Relaxed structures from a DFT study of Ga on Rh's site at the coherent twin boundary on (111) in Rh (Fm-3m)

They can include metastable forms and reference structures, such as a clean host or a free molecule. Learned potentials proposed many of the starting structures, and made any amorphous part.

A guest at one site (GaRh191), relaxed in r2SCAN:
192
Lattice="8.0634 -4.6554 0 0 9.3109 0 0 0 35.1183" pbc="T T T"
Rh 4.031 -2.328 -0.003
Rh 6.72 -2.327 -0.003
Rh 2.688 0.001 -0.002
Rh 5.377 -0.001 0
Rh 1.345 2.327 -0.002
Rh 4.031 2.327 -0.002
Rh 6.719 2.328 -0.003
Rh 0 4.655 -0.003
Rh 2.688 4.657 0
Rh 5.376 4.655 -0.003
Rh 8.062 4.655 0
Rh 1.344 6.983 -0.003
Rh 5.376 -3.104 2.191
Rh 1.344 -0.775 2.19
Rh 4.032 -0.775 2.19
Rh 6.722 -0.777 2.198
Rh 0 1.551 2.19
Rh 2.688 1.552 2.198
Rh 5.375 1.551 2.19
Rh 1.345 3.88 2.19
Rh 4.031 3.88 2.19
Rh 6.717 3.878 2.198
Rh 0 6.207 2.191
Rh 2.688 6.21 2.198
Rh 6.722 -3.876 4.39
Rh 5.371 -1.552 4.39
Rh 8.058 -1.548 4.38
Rh 1.345 0.776 4.392
Rh 4.031 0.776 4.392
Rh 6.717 0.779 4.39
Rh 2.688 3.103 4.392
Rh 5.382 3.107 4.38
Rh 1.342 5.428 4.39
Rh 4.034 5.428 4.39
Rh 0.004 7.759 4.39
Rh 2.688 7.752 4.38
Rh 6.721 -2.325 6.578
Rh 0.001 0.001 6.577
Rh 2.688 0.002 6.581
Rh 5.374 0.001 6.577
Rh 8.062 -0.002 6.578
Rh 1.345 2.327 6.581
Rh 4.03 2.327 6.581
Rh 6.718 2.33 6.578
Rh 2.688 4.654 6.577
Rh 5.377 4.653 6.578
Rh 1.347 6.983 6.578
Rh 4.029 6.983 6.578
Rh 5.376 -3.104 8.777
Rh 1.338 -0.769 8.777
Rh 4.037 -0.769 8.777
Rh 6.721 -0.777 8.777
Rh 0.003 1.544 8.777
Rh 5.372 1.544 8.777
Ga 2.688 1.552 8.777
Rh 1.353 3.881 8.777
Rh 4.023 3.881 8.777
Rh 6.718 3.879 8.777
Rh 0 6.207 8.777
Rh 2.688 6.209 8.777
Rh 6.721 -2.325 10.976
Rh 0.001 0.001 10.978
Rh 2.688 0.002 10.973
Rh 5.374 0.001 10.978
Rh 8.062 -0.002 10.976
Rh 1.345 2.327 10.973
Rh 4.03 2.327 10.973
Rh 6.718 2.33 10.976
Rh 2.688 4.654 10.978
Rh 5.377 4.653 10.976
Rh 1.347 6.983 10.976
Rh 4.029 6.983 10.976
Rh 6.722 -3.876 13.164
Rh 5.371 -1.552 13.164
Rh 8.058 -1.548 13.175
Rh 1.345 0.776 13.162
Rh 4.031 0.776 13.162
Rh 6.717 0.779 13.164
Rh 2.688 3.103 13.162
Rh 5.382 3.107 13.175
Rh 1.342 5.428 13.164
Rh 4.034 5.428 13.164
Rh 0.004 7.759 13.164
Rh 2.688 7.752 13.175
Rh 5.376 -3.104 15.363
Rh 1.344 -0.775 15.364
Rh 4.032 -0.775 15.364
Rh 6.722 -0.777 15.357
Rh 0 1.551 15.364
Rh 2.688 1.552 15.356
Rh 5.375 1.551 15.364
Rh 1.345 3.88 15.364
Rh 4.031 3.88 15.364
Rh 6.717 3.878 15.357
Rh 0 6.207 15.363
Rh 2.688 6.21 15.357
Rh 4.031 -2.328 17.558
Rh 6.72 -2.327 17.558
Rh 2.688 0.001 17.556
Rh 5.377 -0.001 17.555
Rh 1.345 2.327 17.556
Rh 4.031 2.327 17.556
Rh 6.719 2.328 17.558
Rh 0 4.655 17.558
Rh 2.688 4.657 17.555
Rh 5.376 4.655 17.558
Rh 8.062 4.655 17.555
Rh 1.344 6.983 17.558
Rh 6.719 -3.88 19.751
Rh 2.688 -1.552 19.752
Rh 5.376 -1.552 19.751
Rh 1.345 0.776 19.753
Rh 4.031 0.776 19.753
Rh 6.72 0.776 19.751
Rh 0 3.103 19.752
Rh 2.688 3.103 19.753
Rh 5.375 3.103 19.752
Rh 1.344 5.431 19.751
Rh 4.032 5.431 19.751
Rh 0 7.759 19.751
Rh 5.376 -3.104 21.949
Rh 1.344 -0.776 21.949
Rh 4.032 -0.776 21.949
Rh 6.719 -0.776 21.948
Rh 0 1.552 21.949
Rh 2.688 1.552 21.95
Rh 5.376 1.552 21.949
Rh 1.344 3.88 21.949
Rh 4.032 3.88 21.949
Rh 6.72 3.88 21.948
Rh 0 6.207 21.949
Rh 2.688 6.207 21.948
Rh 4.032 -2.328 24.136
Rh 6.72 -2.328 24.136
Rh -0.001 0 24.137
Rh 2.688 0 24.136
Rh 5.376 0 24.137
Rh 1.344 2.328 24.136
Rh 4.031 2.328 24.136
Rh 6.719 2.328 24.136
Rh 0 4.655 24.136
Rh 2.688 4.656 24.137
Rh 5.376 4.655 24.136
Rh 1.344 6.983 24.136
Rh 6.719 -3.879 26.336
Rh 2.688 -1.552 26.336
Rh 5.375 -1.552 26.336
Rh 1.344 0.776 26.336
Rh 4.031 0.776 26.336
Rh 6.72 0.776 26.336
Rh 0 3.104 26.336
Rh 2.688 3.103 26.336
Rh 5.376 3.104 26.336
Rh 1.343 5.431 26.336
Rh 4.032 5.431 26.336
Rh 0 7.759 26.336
Rh 4.032 -2.328 28.537
Rh 6.72 -2.328 28.537
Rh -0.001 0 28.536
Rh 2.688 0 28.537
Rh 5.376 0 28.536
Rh 1.344 2.328 28.537
Rh 4.031 2.328 28.537
Rh 6.719 2.328 28.537
Rh 0 4.655 28.537
Rh 2.688 4.656 28.536
Rh 5.376 4.655 28.537
Rh 1.344 6.983 28.537
Rh 5.376 -3.104 30.724
Rh 1.344 -0.776 30.724
Rh 4.032 -0.776 30.724
Rh 6.719 -0.776 30.725
Rh 0 1.552 30.724
Rh 2.688 1.552 30.723
Rh 5.376 1.552 30.724
Rh 1.344 3.88 30.724
Rh 4.032 3.88 30.724
Rh 6.72 3.88 30.725
Rh 0 6.207 30.724
Rh 2.688 6.207 30.725
Rh 6.719 -3.88 32.921
Rh 2.688 -1.552 32.921
Rh 5.376 -1.552 32.921
Rh 1.345 0.776 32.92
Rh 4.031 0.776 32.92
Rh 6.72 0.776 32.921
Rh 0 3.103 32.921
Rh 2.688 3.103 32.92
Rh 5.375 3.103 32.921
Rh 1.344 5.431 32.921
Rh 4.032 5.431 32.921
Rh 0 7.759 32.921

A guest at one site (GaRh191), relaxed in r2SCAN:
192
Lattice="8.0634 -4.6554 0 0 9.3109 0 0 0 35.1183" pbc="T T T"
Rh 4.034 -2.329 0.004
Rh 0 0 0
Rh 5.376 0 -0.003
Rh 4.029 2.326 0.004
Rh 0 4.658 0.004
Rh 2.688 4.655 -0.003
Rh 5.371 -3.101 2.184
Rh 1.342 -0.775 2.192
Rh 4.028 -0.772 2.195
Rh 6.718 -0.781 2.195
Rh 0 1.55 2.192
Rh 2.692 1.554 2.184
Rh 5.381 1.553 2.195
Rh 1.346 3.875 2.195
Rh 4.035 3.883 2.195
Rh 6.721 3.881 2.192
Rh 0 6.202 2.184
Rh 2.683 6.208 2.195
Rh 6.719 -3.879 4.386
Rh 2.686 -1.551 4.393
Rh 5.372 -1.553 4.392
Rh 1.344 0.776 4.386
Rh 4.033 0.779 4.392
Rh 6.722 0.773 4.392
Rh 0 3.102 4.393
Rh 2.691 3.103 4.392
Rh 5.377 3.105 4.393
Rh 1.341 5.429 4.392
Rh 4.031 5.435 4.392
Rh 0 7.759 4.386
Rh 4.032 -2.328 6.58
Rh 6.724 -2.337 6.578
Ga 0 0 6.584
Rh 2.678 0 6.578
Rh 5.376 0 6.578
Rh 1.339 2.319 6.578
Rh 4.031 2.328 6.58
Rh 6.725 2.336 6.578
Rh 0 4.656 6.58
Rh 2.688 4.655 6.578
Rh 5.386 4.656 6.578
Rh 1.339 6.992 6.578
Rh 5.374 -3.103 8.777
Rh 1.345 -0.777 8.776
Rh 4.031 -0.778 8.777
Rh 6.722 -0.776 8.777
Rh 0 1.553 8.776
Rh 2.689 1.553 8.777
Rh 5.374 1.554 8.777
Rh 1.341 3.88 8.777
Rh 4.033 3.877 8.777
Rh 6.718 3.879 8.776
Rh 0 6.205 8.777
Rh 2.689 6.209 8.777
Rh 4.032 -2.328 10.98
Rh 6.718 -2.328 10.979
Rh 0 0 10.965
Rh 2.688 0.001 10.979
Rh 5.376 0 10.978
Rh 1.345 2.327 10.979
Rh 4.032 2.328 10.98
Rh 6.72 2.327 10.979
Rh 0 4.655 10.98
Rh 2.688 4.655 10.978
Rh 5.375 4.657 10.979
Rh 1.343 6.982 10.979
Rh 6.72 -3.88 13.165
Rh 2.687 -1.552 13.167
Rh 5.376 -1.552 13.164
Rh 1.343 0.775 13.165
Rh 4.031 0.776 13.164
Rh 6.719 0.776 13.164
Rh 0 3.103 13.167
Rh 2.687 3.104 13.164
Rh 5.376 3.104 13.167
Rh 1.344 5.432 13.164
Rh 4.032 5.431 13.164
Rh 0 7.76 13.165
Rh 5.376 -3.104 15.361
Rh 1.344 -0.776 15.362
Rh 4.032 -0.776 15.361
Rh 6.719 -0.776 15.361
Rh 0 1.551 15.362
Rh 2.688 1.552 15.361
Rh 5.376 1.552 15.361
Rh 1.344 3.88 15.361
Rh 4.032 3.88 15.361
Rh 6.72 3.88 15.362
Rh 0 6.207 15.361
Rh 2.688 6.207 15.361
Rh 4.032 -2.328 17.556
Rh 6.72 -2.328 17.557
Rh 0 0 17.557
Rh 2.688 0 17.557
Rh 5.376 0 17.556
Rh 1.344 2.328 17.557
Rh 4.031 2.328 17.556
Rh 6.72 2.328 17.557
Rh 0 4.656 17.556
Rh 2.688 4.655 17.556
Rh 5.376 4.655 17.557
Rh 1.344 6.983 17.557
Rh 6.72 -3.88 19.753
Rh 2.688 -1.552 19.753
Rh 5.376 -1.552 19.752
Rh 1.344 0.776 19.753
Rh 4.032 0.776 19.752
Rh 6.719 0.776 19.752
Rh 0 3.103 19.753
Rh 2.688 3.104 19.752
Rh 5.376 3.104 19.753
Rh 1.344 5.431 19.752
Rh 4.032 5.431 19.752
Rh 0 7.759 19.753
Rh 5.376 -3.104 21.949
Rh 1.344 -0.776 21.949
Rh 4.032 -0.776 21.948
Rh 6.72 -0.776 21.948
Rh 0 1.552 21.949
Rh 2.688 1.552 21.949
Rh 5.376 1.552 21.948
Rh 1.344 3.88 21.948
Rh 4.032 3.879 21.948
Rh 6.719 3.879 21.949
Rh 0 6.207 21.949
Rh 2.688 6.207 21.948
Rh 4.032 -2.328 24.136
Rh 6.719 -2.328 24.136
Rh 0 0 24.136
Rh 2.688 0 24.136
Rh 5.376 0 24.136
Rh 1.344 2.328 24.136
Rh 4.032 2.328 24.136
Rh 6.72 2.328 24.136
Rh 0 4.655 24.136
Rh 2.688 4.655 24.136
Rh 5.376 4.656 24.136
Rh 1.344 6.983 24.136
Rh 6.719 -3.88 26.336
Rh 2.688 -1.552 26.336
Rh 5.376 -1.552 26.336
Rh 1.344 0.776 26.336
Rh 4.032 0.776 26.336
Rh 6.719 0.776 26.336
Rh 0 3.104 26.336
Rh 2.688 3.104 26.336
Rh 5.376 3.104 26.336
Rh 1.344 5.431 26.336
Rh 4.032 5.431 26.336
Rh 0 7.759 26.336
Rh 4.031 -2.327 28.538
Rh 6.719 -2.327 28.536
Rh 0 0 28.537
Rh 2.688 0 28.536
Rh 5.376 0 28.537
Rh 1.344 2.328 28.536
Rh 4.032 2.328 28.538
Rh 6.719 2.327 28.536
Rh 0 4.655 28.538
Rh 2.688 4.655 28.537
Rh 5.375 4.656 28.536
Rh 1.344 6.983 28.536
Rh 5.376 -3.104 30.724
Rh 1.343 -0.776 30.722
Rh 4.032 -0.776 30.725
Rh 6.72 -0.776 30.725
Rh 0 1.551 30.722
Rh 2.687 1.552 30.724
Rh 5.376 1.552 30.725
Rh 1.344 3.879 30.725
Rh 4.032 3.88 30.725
Rh 6.72 3.88 30.722
Rh 0 6.208 30.724
Rh 2.688 6.207 30.725
Rh 6.72 -3.88 32.921
Rh 2.689 -1.552 32.922
Rh 5.375 -1.552 32.92
Rh 1.343 0.776 32.921
Rh 4.032 0.776 32.92
Rh 6.72 0.776 32.92
Rh 0 3.105 32.922
Rh 2.688 3.103 32.92
Rh 5.375 3.103 32.922
Rh 1.343 5.431 32.92
Rh 4.032 5.432 32.92
Rh 0 7.76 32.921
Rh 6.72 -2.327 35.113
Rh 2.688 -0.001 35.113
Rh 1.343 2.329 35.113
Rh 6.718 2.328 35.113
Rh 5.375 4.654 35.113
Rh 1.345 6.983 35.113

A guest at one site (GaRh191), relaxed in r2SCAN:
192
Lattice="8.0634 -4.6554 0 0 9.3109 0 0 0 35.1183" pbc="T T T"
Rh 5.372 0.004 -0.001
Rh 8.062 -0.005 -0.001
Rh 6.725 2.328 -0.001
Rh 2.69 4.651 -0.001
Rh 5.379 4.659 -0.001
Rh 4.027 6.984 -0.001
Rh 5.375 -3.099 2.195
Rh 1.344 -0.776 2.189
Rh 4.029 -0.775 2.196
Rh 6.715 -0.777 2.195
Rh 0 1.552 2.189
Rh 2.688 1.552 2.189
Rh 5.376 1.556 2.195
Rh 1.344 3.877 2.196
Rh 4.036 3.878 2.195
Rh 6.722 3.881 2.196
Rh 0.003 6.204 2.195
Rh 2.685 6.204 2.195
Rh 6.727 -3.879 4.389
Rh 5.375 -1.552 4.39
Rh 2.684 -1.545 4.389
Ga 1.344 0.776 4.383
Rh 4.024 0.776 4.389
Rh 6.72 0.776 4.39
Rh 0.004 3.097 4.389
Rh 2.684 3.097 4.389
Rh 5.376 3.104 4.39
Rh 1.344 5.431 4.39
Rh 4.032 5.431 4.39
Rh 0.004 7.766 4.389
Rh 4.035 -2.326 6.575
Rh 6.721 -2.328 6.574
Rh 0.005 0.003 6.579
Rh 2.683 0.003 6.579
Rh 5.376 -0.004 6.575
Rh 1.344 2.322 6.579
Rh 4.03 2.327 6.574
Rh 6.716 2.33 6.575
Rh 0.004 4.658 6.575
Rh 2.684 4.658 6.575
Rh 5.376 4.651 6.575
Rh 1.344 6.985 6.574
Rh 1.344 -0.777 8.78
Rh 4.032 -0.776 8.788
Rh 6.723 -0.776 8.776
Rh 5.374 1.549 8.776
Rh -0.001 1.552 8.78
Rh 2.688 1.552 8.78
Rh 8.062 1.555 8.776
Rh 1.344 3.88 8.788
Rh 4.028 3.879 8.776
Rh 6.719 3.879 8.788
Rh 2.689 6.21 8.776
Rh 5.378 6.204 8.776
Rh 4.033 -2.327 10.977
Rh 6.719 -2.327 10.979
Rh 0 0 10.979
Rh 2.688 0 10.979
Rh 5.376 -0.002 10.977
Rh 1.344 2.327 10.979
Rh 4.032 2.328 10.979
Rh 6.718 2.328 10.977
Rh 0.001 4.656 10.977
Rh 2.687 4.656 10.977
Rh 5.375 4.654 10.977
Rh 1.344 6.983 10.979
Rh 6.72 -3.879 13.166
Rh 2.688 -1.552 13.166
Rh 5.375 -1.552 13.166
Rh 1.344 0.776 13.166
Rh 4.032 0.776 13.166
Rh 6.72 0.776 13.163
Rh 0 3.104 13.166
Rh 2.688 3.104 13.166
Rh 5.376 3.104 13.166
Rh 1.344 5.431 13.166
Rh 4.032 5.431 13.163
Rh 0 7.759 13.166
Rh 5.376 -3.104 15.362
Rh 1.344 -0.776 15.362
Rh 4.032 -0.776 15.362
Rh 6.72 -0.776 15.362
Rh 0 1.552 15.362
Rh 2.688 1.552 15.362
Rh 5.375 1.552 15.362
Rh 1.344 3.88 15.362
Rh 4.032 3.879 15.362
Rh 6.719 3.879 15.362
Rh 0 6.207 15.362
Rh 2.688 6.207 15.362
Rh 4.032 -2.328 17.557
Rh 6.72 -2.328 17.557
Rh 0 0 17.557
Rh 2.688 0 17.557
Rh 5.376 0 17.557
Rh 1.344 2.328 17.557
Rh 4.032 2.328 17.557
Rh 6.719 2.328 17.557
Rh 0 4.656 17.557
Rh 2.688 4.656 17.557
Rh 5.376 4.655 17.557
Rh 1.344 6.983 17.557
Rh 6.72 -3.88 19.752
Rh 2.688 -1.552 19.752
Rh 5.375 -1.552 19.753
Rh 1.344 0.776 19.753
Rh 4.032 0.776 19.752
Rh 6.72 0.776 19.752
Rh 0 3.104 19.752
Rh 2.688 3.104 19.752
Rh 5.376 3.104 19.753
Rh 1.344 5.431 19.753
Rh 4.032 5.431 19.752
Rh 0 7.759 19.752
Rh 5.376 -3.104 21.949
Rh 1.344 -0.776 21.949
Rh 4.032 -0.776 21.949
Rh 6.72 -0.776 21.949
Rh 0 1.552 21.949
Rh 2.688 1.552 21.949
Rh 5.376 1.552 21.949
Rh 1.344 3.88 21.949
Rh 4.032 3.879 21.949
Rh 6.719 3.879 21.949
Rh 0 6.207 21.949
Rh 2.688 6.207 21.949
Rh 4.032 -2.328 24.136
Rh 6.719 -2.328 24.136
Rh 0 0 24.136
Rh 2.688 0 24.136
Rh 5.376 0 24.136
Rh 1.344 2.328 24.136
Rh 4.032 2.328 24.136
Rh 6.719 2.328 24.136
Rh 0 4.656 24.136
Rh 2.688 4.656 24.136
Rh 5.375 4.655 24.136
Rh 1.344 6.983 24.136
Rh 6.719 -3.879 26.336
Rh 2.688 -1.552 26.336
Rh 5.375 -1.552 26.338
Rh 1.344 0.776 26.335
Rh 4.032 0.776 26.336
Rh 6.72 0.776 26.336
Rh 0 3.104 26.336
Rh 2.688 3.104 26.336
Rh 5.376 3.104 26.338
Rh 1.344 5.431 26.338
Rh 4.032 5.431 26.336
Rh 0 7.759 26.336
Rh 4.032 -2.328 28.537
Rh 6.72 -2.328 28.536
Rh 0 0 28.535
Rh 2.687 0 28.535
Rh 5.376 0 28.537
Rh 1.344 2.327 28.535
Rh 4.031 2.328 28.536
Rh 6.719 2.328 28.537
Rh 0 4.655 28.537
Rh 2.688 4.655 28.537
Rh 5.376 4.655 28.537
Rh 1.344 6.983 28.536
Rh 5.376 -3.103 30.723
Rh 1.344 -0.775 30.723
Rh 4.033 -0.776 30.725
Rh 6.719 -0.776 30.723
Rh 0 1.552 30.723
Rh 2.687 1.552 30.723
Rh 5.376 1.552 30.723
Rh 1.344 3.88 30.725
Rh 4.032 3.879 30.723
Rh 6.719 3.879 30.725
Rh 0 6.207 30.723
Rh 2.687 6.207 30.723
Rh 2.689 -1.552 32.917
Rh 5.378 -1.553 32.926
Rh 1.344 0.776 32.922
Rh 4.032 0.775 32.917
Rh 6.72 0.776 32.919
Rh 0 3.104 32.917
Rh 2.687 3.104 32.917
Rh 5.374 3.102 32.926
Rh 8.063 3.104 32.917
Rh 1.344 5.434 32.926
Rh 4.032 5.431 32.919
Rh 6.719 5.431 32.917
Rh 6.715 -2.325 35.107
Rh 0.002 0.001 35.114
Rh 2.686 0.001 35.114
Rh 1.344 2.326 35.114
Rh 4.036 2.33 35.107
Rh 1.344 6.978 35.107

A guest at one site (GaRh191), relaxed in r2SCAN:
192
Lattice="8.0634 -4.6554 0 0 9.3109 0 0 0 35.1183" pbc="T T T"
Rh 6.719 -2.324 -0.001
Rh 0.002 0.001 0
Rh 5.373 0.001 0
Rh 8.06 -0.001 -0.001
Rh 6.72 2.332 -0.001
Rh 2.688 4.653 0
Rh 5.38 4.654 -0.001
Rh 1.347 6.981 -0.001
Rh 4.029 6.981 -0.001
Rh 5.376 -3.104 2.193
Rh 1.348 -0.769 2.193
Rh 4.028 -0.769 2.193
Rh 6.72 -0.776 2.193
Rh 0.008 1.552 2.193
Ga 2.688 1.552 2.191
Rh 5.368 1.552 2.193
Rh 1.348 3.873 2.193
Rh 4.028 3.873 2.193
Rh 6.72 3.88 2.193
Rh 0 6.207 2.193
Rh 2.688 6.207 2.193
Rh 5.379 -1.55 4.388
Rh 2.688 -1.549 4.387
Rh 1.343 0.776 4.393
Rh 4.032 0.776 4.393
Rh 6.72 0.772 4.388
Rh 0.002 3.102 4.387
Rh 2.688 3.104 4.393
Rh 5.373 3.102 4.387
Rh 8.06 3.105 4.388
Rh 1.347 5.434 4.388
Rh 4.029 5.434 4.388
Rh 6.719 5.427 4.388
Rh 4.034 -2.323 6.576
Rh 6.723 -2.332 6.576
Rh 2.688 0.003 6.578
Rh 5.381 -0.003 6.586
Rh 1.346 2.326 6.578
Rh 4.029 2.326 6.578
Rh 6.716 2.324 6.576
Rh 0.005 4.654 6.576
Rh 2.688 4.662 6.586
Rh 5.37 4.654 6.576
Rh 8.058 4.652 6.586
Rh 1.342 6.988 6.576
Rh 5.376 -3.104 8.779
Rh 1.344 -0.776 8.781
Rh 4.031 -0.776 8.781
Rh 6.716 -0.774 8.772
Rh 0 1.553 8.781
Rh 2.688 1.552 8.776
Rh 5.376 1.553 8.781
Rh 1.343 3.879 8.781
Rh 4.032 3.879 8.781
Rh 6.723 3.882 8.772
Rh 0 6.207 8.779
Rh 2.688 6.203 8.772
Rh 6.719 -2.326 10.978
Rh 0 0 10.979
Rh 2.688 0 10.979
Rh 5.375 0 10.979
Rh 8.062 0 10.978
Rh 1.344 2.328 10.979
Rh 4.032 2.328 10.979
Rh 6.72 2.329 10.978
Rh 2.688 4.655 10.979
Rh 5.377 4.655 10.978
Rh 1.345 6.982 10.978
Rh 4.031 6.982 10.978
Rh 6.719 -3.88 13.166
Rh 2.688 -1.552 13.165
Rh 5.376 -1.552 13.166
Rh 1.344 0.776 13.166
Rh 4.032 0.776 13.166
Rh 6.72 0.776 13.166
Rh 0 3.104 13.165
Rh 2.688 3.104 13.166
Rh 5.376 3.104 13.165
Rh 1.344 5.431 13.166
Rh 4.032 5.431 13.166
Rh 0 7.759 13.166
Rh 5.376 -3.104 15.363
Rh 1.344 -0.776 15.362
Rh 4.032 -0.776 15.362
Rh 6.719 -0.776 15.361
Rh 0 1.552 15.362
Rh 2.688 1.552 15.362
Rh 5.376 1.552 15.362
Rh 1.344 3.879 15.362
Rh 4.032 3.879 15.362
Rh 6.72 3.88 15.361
Rh 0 6.207 15.363
Rh 2.688 6.207 15.361
Rh 4.032 -2.328 17.557
Rh 6.72 -2.328 17.557
Rh 0 0 17.557
Rh 2.688 0 17.557
Rh 5.376 0 17.557
Rh 1.344 2.328 17.557
Rh 4.032 2.328 17.557
Rh 6.719 2.328 17.557
Rh 0 4.655 17.557
Rh 2.688 4.656 17.557
Rh 5.376 4.655 17.557
Rh 1.344 6.983 17.557
Rh 6.72 -3.88 19.753
Rh 2.688 -1.552 19.753
Rh 5.376 -1.552 19.753
Rh 1.344 0.776 19.752
Rh 4.032 0.776 19.752
Rh 6.719 0.776 19.753
Rh 0 3.104 19.753
Rh 2.688 3.104 19.752
Rh 5.375 3.104 19.753
Rh 1.344 5.431 19.753
Rh 4.032 5.431 19.753
Rh 0 7.759 19.753
Rh 5.376 -3.104 21.949
Rh 1.344 -0.776 21.949
Rh 4.032 -0.776 21.949
Rh 6.719 -0.776 21.949
Rh 0 1.552 21.949
Rh 2.688 1.552 21.948
Rh 5.376 1.552 21.949
Rh 1.344 3.88 21.949
Rh 4.032 3.88 21.949
Rh 6.72 3.88 21.949
Rh 0 6.207 21.949
Rh 2.688 6.207 21.949
Rh 4.032 -2.328 24.136
Rh 6.72 -2.328 24.136
Rh 0 0 24.136
Rh 2.688 0 24.135
Rh 5.376 0 24.136
Rh 1.344 2.328 24.135
Rh 4.032 2.328 24.135
Rh 6.719 2.328 24.136
Rh 0 4.655 24.136
Rh 2.688 4.655 24.136
Rh 5.375 4.655 24.136
Rh 1.344 6.983 24.136
Rh 6.719 -3.879 26.337
Rh 2.688 -1.551 26.336
Rh 5.375 -1.552 26.337
Rh 1.344 0.776 26.334
Rh 4.031 0.776 26.334
Rh 6.72 0.776 26.337
Rh 0 3.103 26.336
Rh 2.688 3.103 26.334
Rh 5.375 3.103 26.336
Rh 1.344 5.431 26.337
Rh 4.032 5.431 26.337
Rh 0 7.759 26.337
Rh 4.031 -2.328 28.536
Rh 6.719 -2.327 28.536
Rh 2.688 0.001 28.536
Rh 5.377 -0.001 28.537
Rh 1.344 2.327 28.536
Rh 4.031 2.327 28.536
Rh 6.72 2.328 28.536
Rh 0 4.655 28.536
Rh 2.688 4.657 28.537
Rh 5.376 4.655 28.536
Rh 8.062 4.655 28.537
Rh 1.344 6.983 28.536
Rh 5.376 -3.104 30.722
Rh 1.343 -0.776 30.72
Rh 4.033 -0.776 30.72
Rh 6.722 -0.777 30.729
Rh -0.001 1.551 30.72
Rh 2.688 1.552 30.725
Rh 5.376 1.551 30.72
Rh 1.344 3.88 30.72
Rh 4.031 3.88 30.72
Rh 6.717 3.878 30.729
Rh 0 6.207 30.722
Rh 2.688 6.21 30.729
Rh 6.723 -3.875 32.921
Rh 5.37 -1.551 32.921
Rh 8.059 -1.549 32.911
Rh 1.346 0.777 32.919
Rh 4.03 0.777 32.919
Rh 6.716 0.78 32.921
Rh 2.688 3.102 32.919
Rh 5.38 3.106 32.911
Rh 1.342 5.426 32.921
Rh 4.034 5.426 32.921
Rh 0.005 7.76 32.921
Rh 2.688 7.754 32.911
Rh 2.688 0 35.112
Rh 1.344 2.328 35.112
Rh 4.032 2.328 35.112
